Relaxed crystal structures

Ca2SnSe4 (Cmmm), relaxed in HSEsol:
{"group": "Cmmm", "cell": {"a": 8.426, "b": 11.687, "c": 3.969}, "sites": [["Ca", "4e", 0.25, 0.25, 0], ["Sn", "2c", 0.5, 0, 0.5], ["Se", "4g", 0.279, 0, 0], ["Se", "4j", 0, 0.2683, 0.5]]}

Ca7MnSn4Se16 (C2/m), relaxed in HSEsol:
{"group": "C2/m", "cell": {"a": 14.099, "b": 15.864, "c": 8.322, "beta": 124.78}, "sites": [["Ca", "2a", 0, 0, 0], ["Ca", "2b", 0, 0.5, 0], ["Ca", "2c", 0, 0, 0.5], ["Ca", "4g", 0, 0.2534, 0], ["Ca", "4h", 0, 0.2499, 0.5], ["Mn", "2d", 0, 0.5, 0.5], ["Sn", "8j", 0.2468, 0.3758, 0.502], ["Se", "4i", 0.2497, 0, 0.7192], ["Se", "4i", 0.262, 0, 0.2821], ["Se", "8j", 0.014, 0.3795, 0.2743], ["Se", "8j", 0.0199, 0.1252, 0.2671], ["Se", "8j", 0.2498, 0.2474, 0.7223]]}

KCa7Sn4Se16 (C2/m), relaxed in HSEsol:
{"group": "C2/m", "cell": {"a": 14.476, "b": 15.69, "c": 8.678, "beta": 125.38}, "sites": [["K", "2a", 0, 0, 0], ["Ca", "2b", 0, 0.5, 0], ["Ca", "2c", 0, 0, 0.5], ["Ca", "2d", 0, 0.5, 0.5], ["Ca", "4g", 0, 0.2458, 0], ["Ca", "4h", 0, 0.2538, 0.5], ["Sn", "8j", 0.249, 0.3752, 0.4929], ["Se", "4i", 0.2505, 0, 0.7252], ["Se", "4i", 0.2589, 0, 0.3032], ["Se", "8j", 0.0175, 0.3745, 0.2637], ["Se", "8j", 0.0245, 0.1293, 0.2869], ["Se", "8j", 0.25, 0.2472, 0.2827]]}

BaCa7Sn4Se16 (C2/m), relaxed in HSEsol:
{"group": "C2/m", "cell": {"a": 14.432, "b": 16.007, "c": 8.581, "beta": 124.91}, "sites": [["Ba", "2a", 0, 0, 0], ["Ca", "2b", 0, 0.5, 0], ["Ca", "2c", 0, 0, 0.5], ["Ca", "2d", 0, 0.5, 0.5], ["Ca", "4g", 0, 0.2508, 0], ["Ca", "4h", 0, 0.2557, 0.5], ["Sn", "8j", 0.2473, 0.374, 0.489], ["Se", "4i", 0.2495, 0, 0.7234], ["Se", "4i", 0.2608, 0, 0.3056], ["Se", "8j", 0.0183, 0.3756, 0.2645], ["Se", "8j", 0.0246, 0.131, 0.2882], ["Se", "8j", 0.2498, 0.2462, 0.2819]]}

Ca7TiSn4Se16 (C2/m), relaxed in HSEsol:
{"group": "C2/m", "cell": {"a": 13.945, "b": 15.877, "c": 8.244, "beta": 124.33}, "sites": [["Ca", "2a", 0, 0, 0], ["Ca", "2b", 0, 0.5, 0], ["Ca", "2c", 0, 0, 0.5], ["Ca", "4g", 0, 0.2552, 0], ["Ca", "4h", 0, 0.2483, 0.5], ["Ti", "2d", 0, 0.5, 0.5], ["Sn", "8j", 0.2491, 0.3752, 0.5065], ["Se", "4i", 0.2502, 0, 0.7195], ["Se", "4i", 0.2701, 0, 0.2815], ["Se", "8j", 0.0088, 0.3835, 0.2784], ["Se", "8j", 0.0152, 0.1257, 0.2599], ["Se", "8j", 0.2495, 0.2546, 0.2727]]}

Ca7TiSn4Se16 (C2/m), relaxed in r2SCAN:
{"group": "C2/m", "cell": {"a": 14.129, "b": 16.019, "c": 8.323, "beta": 124.57}, "sites": [["Ca", "2a", 0, 0, 0], ["Ca", "2b", 0, 0.5, 0], ["Ca", "2c", 0, 0, 0.5], ["Ca", "4g", 0, 0.2548, 0], ["Ca", "4h", 0, 0.2486, 0.5], ["Ti", "2d", 0, 0.5, 0.5], ["Sn", "8j", 0.2487, 0.3754, 0.5039], ["Se", "4i", 0.2498, 0, 0.7241], ["Se", "4i", 0.2698, 0, 0.2825], ["Se", "8j", 0.009, 0.3834, 0.2783], ["Se", "8j", 0.015, 0.1257, 0.2606], ["Se", "8j", 0.2496, 0.2545, 0.2715]]}

Ca7PtSn4Se16 (P-1), relaxed in HSEsol:
{"group": "P-1", "cell": {"a": 8.441, "b": 10.34, "c": 10.695, "alpha": 66.06, "beta": 67.68, "gamma": 69.58}, "sites": [["Ca", "1a", 0, 0, 0], ["Ca", "1d", 0.5, 0, 0], ["Ca", "1g", 0, 0.5, 0.5], ["Ca", "2i", 0.228, 0.767, 0.7315], ["Ca", "2i", 0.2814, 0.2713, 0.2267], ["Pt", "1h", 0.5, 0.5, 0.5], ["Sn", "2i", 0.1153, 0.3886, 0.8646], ["Sn", "2i", 0.3739, 0.1327, 0.6203], ["Se", "2i", 0.0303, 0.2439, 0.744], ["Se", "2i", 0.0787, 0.6263, 0.6466], ["Se", "2i", 0.1444, 0.1487, 0.0948], ["Se", "2i", 0.2196, 0.5226, 0.9862], ["Se", "2i", 0.2839, 0.0144, 0.4835], ["Se", "2i", 0.3653, 0.898, 0.8544], ["Se", "2i", 0.4022, 0.3768, 0.3981], ["Se", "2i", 0.4607, 0.2949, 0.7223]]}

LiCa7Sn4Se16 (C2/m), relaxed in r2SCAN:
{"group": "C2/m", "cell": {"a": 14.449, "b": 15.82, "c": 8.518, "beta": 125.68}, "sites": [["Li", "2a", 0, 0, 0], ["Ca", "2b", 0, 0.5, 0], ["Ca", "2c", 0, 0, 0.5], ["Ca", "2d", 0, 0.5, 0.5], ["Ca", "4g", 0, 0.2466, 0], ["Ca", "4h", 0, 0.2475, 0.5], ["Sn", "8j", 0.247, 0.1236, 0.0002], ["Se", "4i", 0.2457, 0, 0.2206], ["Se", "4i", 0.2509, 0, 0.7772], ["Se", "8j", 0.016, 0.1219, 0.7694], ["Se", "8j", 0.017, 0.3741, 0.7666], ["Se", "8j", 0.2499, 0.2513, 0.2225]]}

Ca7PbSn4Se16 (C2/m), relaxed in HSEsol:
{"group": "C2/m", "cell": {"a": 14.458, "b": 15.902, "c": 8.514, "beta": 125.67}, "sites": [["Ca", "2a", 0, 0, 0], ["Ca", "2b", 0, 0.5, 0], ["Ca", "2c", 0, 0, 0.5], ["Ca", "4g", 0, 0.247, 0], ["Ca", "4h", 0, 0.2515, 0.5], ["Pb", "2d", 0, 0.5, 0.5], ["Sn", "8j", 0.2487, 0.1255, 0.9942], ["Se", "4i", 0.2462, 0, 0.2095], ["Se", "4i", 0.2499, 0, 0.7774], ["Se", "8j", 0.0185, 0.1248, 0.7666], ["Se", "8j", 0.0215, 0.3726, 0.7778], ["Se", "8j", 0.2498, 0.2515, 0.7805]]}

NaCa7Sn4Se16 (C2/m), relaxed in HSEsol:
{"group": "C2/m", "cell": {"a": 14.461, "b": 15.612, "c": 8.58, "beta": 126}, "sites": [["Na", "2a", 0, 0, 0], ["Ca", "2b", 0, 0.5, 0], ["Ca", "2c", 0, 0, 0.5], ["Ca", "2d", 0, 0.5, 0.5], ["Ca", "4g", 0, 0.2458, 0], ["Ca", "4h", 0, 0.2499, 0.5], ["Sn", "8j", 0.2491, 0.1241, 0.4996], ["Se", "4i", 0.2513, 0, 0.2848], ["Se", "4i", 0.2509, 0, 0.7236], ["Se", "8j", 0.018, 0.3742, 0.2667], ["Se", "8j", 0.0205, 0.1248, 0.2738], ["Se", "8j", 0.25, 0.2497, 0.2808]]}

Ca7Sn4VSe16 (C2/m), relaxed in HSEsol:
{"group": "C2/m", "cell": {"a": 13.994, "b": 15.842, "c": 8.277, "beta": 124.47}, "sites": [["Ca", "2a", 0, 0, 0], ["Ca", "2b", 0, 0.5, 0], ["Ca", "2c", 0, 0, 0.5], ["Ca", "4g", 0, 0.2555, 0], ["Ca", "4h", 0, 0.2498, 0.5], ["Sn", "8j", 0.2462, 0.3759, 0.5018], ["V", "2d", 0, 0.5, 0.5], ["Se", "4i", 0.2493, 0, 0.7207], ["Se", "4i", 0.2683, 0, 0.2859], ["Se", "8j", 0.0124, 0.3821, 0.2784], ["Se", "8j", 0.0197, 0.1255, 0.2655], ["Se", "8j", 0.2499, 0.2538, 0.276]]}

SrCa7Sn4Se16 (C2/m), relaxed in HSEsol:
{"group": "C2/m", "cell": {"a": 14.421, "b": 15.944, "c": 8.493, "beta": 125.35}, "sites": [["Sr", "2a", 0, 0, 0], ["Ca", "2b", 0, 0.5, 0], ["Ca", "2c", 0, 0, 0.5], ["Ca", "2d", 0, 0.5, 0.5], ["Ca", "4g", 0, 0.2503, 0], ["Ca", "4h", 0, 0.2526, 0.5], ["Sn", "8j", 0.2487, 0.3745, 0.4948], ["Se", "4i", 0.2498, 0, 0.722], ["Se", "4i", 0.2554, 0, 0.2915], ["Se", "8j", 0.0184, 0.3753, 0.2667], ["Se", "8j", 0.0214, 0.1279, 0.2778], ["Se", "8j", 0.25, 0.2483, 0.2804]]}
